Relaxed structures from a DFT study of Y on Hf's site near the interface of monoclinic HfO2(001) on amorphous SiO2

They can include metastable forms and reference structures, such as a clean host or a free molecule. Learned potentials proposed many of the starting structures, and made any amorphous part.

A periodic cell (Hf99O356Si78Y, charge -1), relaxed in HSE06:
534
Lattice="11.5873 11.5557 0 -11.3424 11.5557 0 0 0 26.6217" pbc="T T T"
O 0.518 4.069 0.044
O -1.007 1.839 0.102
O 2.914 8.679 0.1
O -3.546 8.86 0.101
O 7.957 8.88 0.147
O -8.062 11.29 0.071
O 3.44 11.329 0.09
O -0.86 13.388 0.1
O 0.62 15.639 0.066
O 2.998 20.184 0.1
O 1.144 6.714 0.164
O -5.331 15.515 0.242
O 1.28 18.287 0.207
O 6.28 15.696 0.308
O -1.838 5.296 0.536
O 0.608 9.279 0.511
O -8.606 13.822 0.495
O 2.895 13.862 0.511
O 0.708 20.863 0.488
Hf -5.785 11.402 0.638
O -3.9 11.837 0.6
O -1.764 16.882 0.58
Hf 5.635 11.356 0.698
O 7.536 11.758 0.693
O 6.093 6.555 0.76
O -6.02 7.012 0.78
Y 3.872 6.774 0.898
Hf -1.452 9.039 0.955
Hf 3.659 18.332 0.971
Hf -1.324 20.575 0.973
Hf 0.747 2.235 1.217
Hf 0.893 13.795 1.221
Hf -3.837 16.22 1.172
Hf -3.709 4.492 1.252
Hf 9.219 12.339 1.414
Hf -2.279 12.456 1.418
Hf -6.736 14.674 1.38
Hf 4.851 14.742 1.391
Hf 0.162 5.613 1.572
Hf -9.069 10.099 1.554
Hf 2.385 10.083 1.553
Hf 0.229 17.149 1.596
Hf -4.643 8.006 1.668
O 3.559 4.815 1.786
Hf 6.937 7.963 1.754
O 5.734 9.576 1.789
O -10.164 11.87 1.787
O 1.309 11.886 1.781
O 8.413 14.236 1.815
O -3.12 14.363 1.781
O 3.741 16.449 1.762
O -5.634 9.733 1.872
O -0.839 7.366 1.998
O -0.704 18.924 2.031
O 10.116 10.694 2.404
O -1.378 10.755 2.381
O -5.898 12.996 2.36
O 5.596 13.015 2.374
O 0.885 3.767 2.539
O -3.729 6.179 2.46
O 1.039 15.334 2.544
O -8.179 8.36 2.572
O 3.228 8.42 2.629
O -0.663 1.744 2.742
O -2.849 8.692 2.709
O 8.649 8.667 2.75
O 3.896 10.988 2.744
O -0.543 13.336 2.733
O -3.512 17.713 2.659
O -7.632 10.957 2.791
O 6.424 15.587 2.828
O -5.124 15.651 2.797
O 1.815 17.836 2.81
O 1.615 6.259 2.888
O -1.152 5.127 3.227
O 3.669 14.413 3.235
O 1.197 9.753 3.267
O 8.274 12.124 3.311
O -3.222 12.182 3.284
O -7.859 14.357 3.253
O -0.937 16.707 3.301
O 1.352 21.286 3.265
O 5.789 7.531 3.428
O -5.567 7.599 3.498
Hf 0.319 11.568 3.635
Hf -4.214 13.929 3.64
Hf 2.626 4.618 3.675
Hf -1.972 6.979 3.692
Hf 4.799 9.33 3.724
Hf -6.63 9.354 3.74
Hf -11.13 11.563 3.655
Hf 7.261 13.855 3.688
Hf 2.741 16.176 3.691
Hf -1.827 18.512 3.759
Hf -7.37 12.594 4.044
Hf 4.092 12.609 4.025
Hf -0.611 3.373 4.145
Hf 1.756 7.936 4.13
Hf -2.806 10.339 4.068
Hf 8.673 10.31 4.111
Hf 1.898 19.493 4.134
Hf -5.15 5.702 4.169
Hf -0.483 14.915 4.166
Hf -5.019 17.249 4.215
O 6.651 10.014 4.419
O -4.814 10.065 4.438
O -9.413 12.318 4.437
O 2.055 12.348 4.405
O -2.617 3.055 4.505
O 4.313 5.382 4.506
O -2.495 14.634 4.505
O 4.441 16.96 4.476
O -0.258 7.575 4.571
O -0.088 19.124 4.599
O -0.936 10.569 5.035
O -5.48 12.906 5.029
O 5.982 12.869 5.038
O 1.295 3.641 5.107
O -3.254 5.94 5.116
O 10.547 10.561 5.058
O 1.432 15.198 5.109
O 3.64 8.249 5.178
O -7.818 8.258 5.162
O -3.109 17.499 5.208
O -0.32 1.474 5.338
O 4.368 10.718 5.333
O -0.192 13.029 5.335
O 2.059 6.094 5.442
O -2.527 8.401 5.367
O -7.082 10.724 5.354
O 6.719 15.336 5.385
O -4.741 15.359 5.376
O 2.19 17.636 5.419
O -2.376 19.948 5.394
O 1.352 8.986 5.92
O -3.186 11.312 5.915
O 8.273 11.292 5.931
O -7.751 13.598 5.918
O 3.718 13.6 5.906
O 1.496 20.545 5.926
O -0.973 4.392 5.958
O -0.838 15.924 5.992
O -5.51 6.599 6.051
O 5.953 6.632 6.056
Hf 1.587 1.745 6.28
Hf -2.985 4.065 6.336
Hf -0.624 8.628 6.331
Hf -5.175 10.978 6.283
Hf 6.272 10.958 6.274
Hf 1.717 13.296 6.276
Hf 3.92 6.362 6.377
Hf -2.856 15.621 6.356
Hf 4.054 17.919 6.372
Hf -0.474 20.183 6.354
Hf -8.353 9.666 6.748
Hf 3.099 9.655 6.741
Hf -1.441 11.98 6.703
Hf 10.025 11.982 6.709
Hf -6.027 14.312 6.708
Hf 5.439 14.308 6.714
Hf 0.771 5.071 6.78
Hf -3.764 7.359 6.779
Hf 0.901 16.624 6.794
Hf -3.631 18.907 6.817
O 2.135 11.45 7.041
O -4.754 9.135 7.095
O 6.717 9.132 7.104
O -9.325 11.454 7.057
O -2.375 13.791 7.133
O 9.084 13.794 7.127
O 4.485 16.09 7.139
O 4.373 4.54 7.152
O -0.157 6.863 7.236
O -0.023 18.415 7.252
O -0.591 10.287 7.641
O 1.648 3.361 7.717
O -5.134 12.614 7.656
O 6.327 12.6 7.652
O 1.776 14.912 7.717
O -0.464 21.843 7.653
O -2.898 5.663 7.767
O -7.464 7.965 7.769
O 3.995 7.964 7.78
O -2.764 17.208 7.815
O 0.099 1.295 7.949
O -6.676 10.527 7.935
O 4.782 10.522 7.923
O 0.225 12.851 7.948
O -2.115 8.199 8.032
O -4.321 15.186 7.992
O 7.141 15.185 7.99
O 2.576 17.476 8.045
O 2.449 5.918 8.051
O -1.981 19.75 8.05
O 2.004 9.304 8.509
O -2.522 11.639 8.515
O 8.95 11.643 8.521
O -7.06 13.99 8.538
O 4.409 13.991 8.541
O 2.132 20.86 8.514
O -0.314 4.712 8.619
O -0.175 16.269 8.638
O -4.8 7.041 8.678
O 6.663 7.038 8.692
Hf -5.795 8.812 8.933
Hf 5.665 8.811 8.934
Hf -10.375 11.119 8.874
Hf 1.086 11.116 8.867
Hf -3.431 13.431 8.896
Hf 8.031 13.43 8.894
Hf 3.325 4.209 8.971
Hf 3.447 15.764 8.971
Hf -1.233 6.515 9.059
Hf -1.105 18.068 9.081
Hf -6.638 12.158 9.281
Hf 4.826 12.152 9.277
Hf 0.16 2.9 9.369
Hf -4.364 5.211 9.425
Hf -2.087 9.837 9.351
Hf 9.38 9.84 9.359
Hf 0.286 14.449 9.373
Hf -4.238 16.763 9.447
Hf 2.491 7.556 9.451
Hf 2.616 19.114 9.454
O -4.071 9.537 9.729
O 7.393 9.537 9.73
O -8.633 11.813 9.671
O 2.829 11.815 9.662
O -1.83 2.443 9.864
O 0.527 7.105 9.923
O -1.704 14 9.869
O -6.246 16.449 9.869
O 5.219 16.455 9.86
O 0.657 18.661 9.935
O -0.211 10.135 10.199
O 6.71 12.398 10.249
O -0.085 21.691 10.207
O 2.019 3.181 10.307
O -4.755 12.402 10.252
O 2.146 14.735 10.308
O -2.506 5.378 10.393
O -7.038 7.74 10.392
O 4.425 7.74 10.396
O -2.379 16.943 10.429
O 0.465 0.994 10.548
O -6.323 10.23 10.514
O 5.138 10.229 10.508
O 0.589 12.547 10.547
O -4.002 14.849 10.533
O 7.456 14.848 10.526
O 2.834 5.601 10.64
O 2.958 17.155 10.64
O -1.772 7.91 10.734
O -1.642 19.469 10.742
O 2.109 8.832 11.11
O 8.971 10.95 11.142
O -2.494 10.953 11.136
O -7.023 13.182 11.066
O 4.442 13.174 11.065
O 2.236 20.391 11.114
O -0.214 3.873 11.252
O -0.085 15.419 11.263
O -4.748 6.123 11.521
Hf -9.02 12.765 11.522
Hf 2.446 12.763 11.52
O -4.629 17.674 11.524
Hf -2.251 3.628 11.576
Hf 4.709 5.924 11.627
Hf 7.065 10.45 11.6
Hf -4.401 10.456 11.6
Hf -2.12 15.179 11.591
Hf 4.835 17.482 11.623
Hf 0.116 8.244 11.709
Hf 0.243 19.804 11.717
Hf -0.708 11.528 11.828
Hf 10.759 11.53 11.832
Hf -5.212 13.756 11.791
Hf 6.253 13.752 11.786
Hf -7.61 9.467 11.897
Hf 3.852 9.461 11.894
Hf 1.553 4.59 12.027
Hf 1.68 16.146 12.032
O -8.438 11.143 12.348
O 3.023 11.137 12.342
Hf -3.05 7.031 12.383
O -3.937 8.759 12.379
O 7.529 8.751 12.374
Hf -2.923 18.578 12.379
O -6.331 15.412 12.496
O 5.133 15.409 12.487
O 1.462 6.867 12.574
O 1.59 18.427 12.58
O -0.449 9.832 12.709
O -0.323 21.392 12.716
O 2.541 2.889 12.843
O -1.707 13.198 12.799
O 9.758 13.2 12.796
O 2.666 14.443 12.846
O -4.14 12.225 12.877
O 7.324 12.224 12.875
O -7.456 7.709 13
O 4.002 7.707 13.002
O -3.728 14.622 13.041
O 7.736 14.623 13.034
O -2.119 4.941 13.081
O -6.006 10.503 13.087
O 5.458 10.501 13.083
O -1.985 16.483 13.103
O -0.977 7.063 13.179
O -10.651 12.206 13.154
O 0.811 12.201 13.154
O -0.852 18.614 13.181
O 3.287 5.385 13.275
O 3.416 16.945 13.274
Si -7.348 14.658 13.539
Si 4.122 14.658 13.538
Si 2.715 6.876 13.59
O -6.561 13.153 13.594
O 4.903 13.151 13.597
Si -3.095 13.255 13.642
Si 8.369 13.257 13.638
Si 2.846 18.436 13.591
O 0.471 4.771 13.651
O 0.605 16.331 13.66
Si -0.881 5.571 13.933
Si -0.749 17.127 13.945
Si -6.31 11.608 14.229
Si 5.155 11.604 14.228
O 1.599 9.812 14.27
O 1.728 21.376 14.272
O -3.376 6.928 14.37
O -3.259 18.475 14.364
Si -10.64 11.277 14.466
Si 0.822 11.271 14.465
O 2.301 7.397 15.067
O -0.68 11.009 15.066
O 10.787 11.014 15.064
O -7.543 11.06 15.074
O 3.922 11.05 15.069
O -7.464 15.047 15.058
O 4.018 15.064 15.053
O 2.434 18.961 15.069
O -3.145 13.232 15.266
O 8.315 13.234 15.262
O -5.209 11.807 15.382
O 6.255 11.802 15.382
O -1.065 5.351 15.532
Si 1.614 8.79 15.539
O -0.922 16.925 15.548
Si 1.745 20.354 15.54
O -2.5 9.104 15.583
O 8.975 9.095 15.565
O -9.834 11.958 15.719
O 1.632 11.95 15.716
Si -3.221 7.647 15.783
Si -3.107 19.205 15.77
O 0.072 8.639 15.969
Si -1.107 9.765 16.024
O 0.202 20.201 15.969
Si -0.983 21.322 16.015
Si -4.454 12.941 16.229
Si 7.011 12.937 16.228
Si -8.565 11.129 16.302
Si 2.9 11.117 16.298
O -4.677 7.818 16.439
O 6.777 7.852 16.412
O -5.342 14.298 16.43
O 6.12 14.289 16.438
Si -6.738 15.136 16.482
Si 4.726 15.131 16.487
O 4.761 5.162 16.747
O -9 9.599 16.681
O 2.462 9.589 16.676
O 4.89 16.707 16.778
O -2.401 6.882 16.986
O -2.31 18.43 16.982
Si -1.19 5.822 17.069
Si -1.082 17.391 17.083
O 0.193 6.514 17.543
O -1.213 10.317 17.52
O 10.236 10.321 17.51
O -7.798 14.53 17.526
O 3.65 14.516 17.51
O -7.932 11.885 17.566
O 3.535 11.871 17.562
O 0.277 18.113 17.58
O -6.883 7.702 17.656
O 4.593 7.7 17.673
O -4.14 12.33 17.691
O 7.332 12.326 17.688
Si -5.372 8.302 17.794
Si 6.106 8.302 17.791
Si 4.222 6.137 17.927
O -5.124 9.887 17.86
O 6.342 9.887 17.888
Si 4.324 17.7 17.929
O 2.746 17.552 18.128
O -1.436 4.668 18.223
O 2.65 5.981 18.164
O -1.318 16.233 18.236
Si 3.201 13.238 18.37
Si -8.254 13.251 18.38
O 1.516 1.721 18.709
Si -4.427 11.076 18.706
Si 7.045 11.083 18.716
O 1.629 13.254 18.698
Si 1.215 6.358 18.776
Si 1.328 17.924 18.782
Si -1.394 10.587 19.086
Si 10.076 10.595 19.076
O 5.034 5.62 19.22
O -4.82 7.693 19.205
O 6.694 7.666 19.174
O 5.099 17.21 19.256
O -2.992 10.695 19.371
O 8.482 10.708 19.38
O 10.88 11.938 19.443
O -0.6 11.936 19.457
O 1.319 7.728 19.602
O 1.458 19.277 19.634
Si -0.75 4.379 19.697
O 0.651 5.191 19.738
O -7.351 13.28 19.699
O 4.105 13.28 19.689
Si -0.622 15.934 19.703
O 0.783 16.741 19.736
Si 0.401 1.473 19.86
O -0.714 9.393 19.946
O -5.52 11.367 19.853
O 5.96 11.393 19.866
Si 0.518 13.02 19.857
O -0.582 20.951 19.926
O -0.431 2.837 20.007
Si 6.178 6.402 20.038
O -0.304 14.39 19.997
Si -5.334 6.428 20.068
O -4.095 5.45 20.335
O -3.929 16.98 20.325
O 1.826 10.125 20.448
Si 0.737 8.916 20.5
O -9.632 10.125 20.46
Si 0.859 20.479 20.503
Si -6.505 12.331 20.685
Si 4.949 12.341 20.684
O -1.682 4.856 20.93
O -1.532 16.403 20.956
O -10.143 12.553 21.207
O 1.321 12.552 21.203
O 5.474 6.803 21.447
O -6.026 6.817 21.488
O 3.812 11.539 21.547
O -5.467 13.246 21.499
O 5.957 13.272 21.517
Si -3.145 5.007 21.564
Si -9.251 11.235 21.593
Si 2.208 11.229 21.585
O -7.647 11.541 21.555
Si -3.004 16.548 21.577
O -6.081 15.73 21.94
O 0.59 8.46 22.048
O 5.34 15.748 21.995
O 0.675 20.04 22.053
O -3.577 15.128 22.175
O 7.864 15.143 22.154
Si -5.084 14.534 22.374
Si 6.363 14.554 22.384
Si 5.027 5.673 22.52
Si 5.14 17.25 22.577
O -3.179 6.18 22.7
O -3.058 17.734 22.7
O 3.515 5.756 22.995
O -9.732 10.6 23.024
O 1.733 10.597 23.016
O 3.65 17.369 23.121
Si 0.77 9.316 23.411
Si 0.879 20.888 23.415
O -5.369 17.384 23.823
O -5.476 5.835 23.858
O -0.68 9.8 23.908
O -5.332 14.005 23.891
O 6.173 14.024 23.909
Si -4.08 6.598 24
Si -3.968 18.129 24.004
O -0.548 21.38 23.961
O -4.351 8.162 24.246
O 1.667 4.718 24.336
O 7.125 8.132 24.311
O -1.201 12.242 24.312
O 10.22 12.26 24.329
O -0.236 2.98 24.415
O -0.115 14.533 24.422
O 1.816 16.225 24.384
Si 3.193 5.189 24.496
O -3.174 10.398 24.467
O 8.285 10.382 24.495
O -7.894 12.968 24.542
O 1.357 8.414 24.605
O 3.643 12.986 24.59
Si 3.327 16.718 24.579
O 1.465 19.951 24.591
O -0.796 5.485 24.761
Si -1.644 10.745 24.774
Si 9.804 10.764 24.805
O -0.654 17.042 24.788
Si -6.606 13.962 24.867
Si 4.923 13.975 24.913
O -7.275 15.416 24.866
O 4.257 15.436 24.941
Si 0.314 4.363 25.063
Si 0.435 15.905 25.08
Si -0.401 1.613 25.208
Si -0.26 13.156 25.207
O -3.343 6.014 25.32
Si -4.185 9.415 25.276
Si 7.286 9.402 25.325
O -3.215 17.496 25.296
O 3.497 6.287 25.562
O -5.521 10.203 25.677
O 5.946 10.189 25.711
O -10.257 12.603 25.675
O 1.244 12.634 25.678
O 3.558 17.763 25.727
Si -1.8 6.208 25.79
Si -1.691 17.743 25.807
O -1.378 7.723 26.009
Si -8.614 12.619 25.956
Si 2.877 12.654 25.984
O -1.247 19.258 26.016
Si 1.449 8.188 26.203
Si 1.509 19.759 26.19
O -6.243 13.282 26.317
O -1.473 10.741 26.382
O 9.969 10.771 26.42
O 5.326 13.363 26.376
